Relaxed crystal structures

Na2SiOS2 (Cmc21), relaxed in r2SCAN:
{"group": "Cmc2_1", "cell": {"a": 13.163, "b": 6.952, "c": 5.301}, "sites": [["Na", "8b", 0.1526, 0.1812, 0], ["Si", "4a", 0, 0.3756, 0.4339], ["O", "4a", 0, 0.432, 0.1238], ["S", "8b", 0.1351, 0.2277, 0.5006]]}

Li2SiOS2 (Cmc21), relaxed in r2SCAN:
{"group": "Cmc2_1", "cell": {"a": 12.35, "b": 6.747, "c": 4.903}, "sites": [["Li", "8b", 0.1635, 0.1566, 0], ["Si", "4a", 0, 0.367, 0.423], ["O", "4a", 0, 0.4213, 0.0932], ["S", "8b", 0.1432, 0.2139, 0.504]]}

K2GeOS2 (Cmc21), relaxed in r2SCAN:
{"group": "Cmc2_1", "cell": {"a": 14.698, "b": 6.982, "c": 6.032}, "sites": [["K", "8b", 0.1498, 0.2367, 0], ["Ge", "4a", 0, 0.365, 0.4574], ["O", "4a", 0, 0.4385, 0.1598], ["S", "8b", 0.1304, 0.2269, 0.4992]]}

Li2GeOS2 (Cmc21), relaxed in r2SCAN:
{"group": "Cmc2_1", "cell": {"a": 12.465, "b": 6.35, "c": 5.146}, "sites": [["Li", "8b", 0.1444, 0.1864, 0], ["Ge", "4a", 0, 0.3566, 0.4245], ["O", "4a", 0, 0.3798, 0.0668], ["S", "8b", 0.1499, 0.2097, 0.5161]]}

Na2GeOS2 (Cmc21), relaxed in r2SCAN:
{"group": "Cmc2_1", "cell": {"a": 13.389, "b": 6.821, "c": 5.472}, "sites": [["Na", "8b", 0.1478, 0.1954, 0], ["Ge", "4a", 0, 0.366, 0.4284], ["O", "4a", 0, 0.4026, 0.0933], ["S", "8b", 0.1404, 0.2233, 0.5029]]}

Li2GeS3 (Cmc21), relaxed in r2SCAN:
{"group": "Cmc2_1", "cell": {"a": 12.069, "b": 6.953, "c": 6.021}, "sites": [["Li", "8b", 0.1737, 0.1466, 0.1], ["Ge", "4a", 0, 0.3374, 0.439], ["S", "4a", 0, 0.3528, 0.0549], ["S", "8b", 0.154, 0.1914, 0.5114]]}
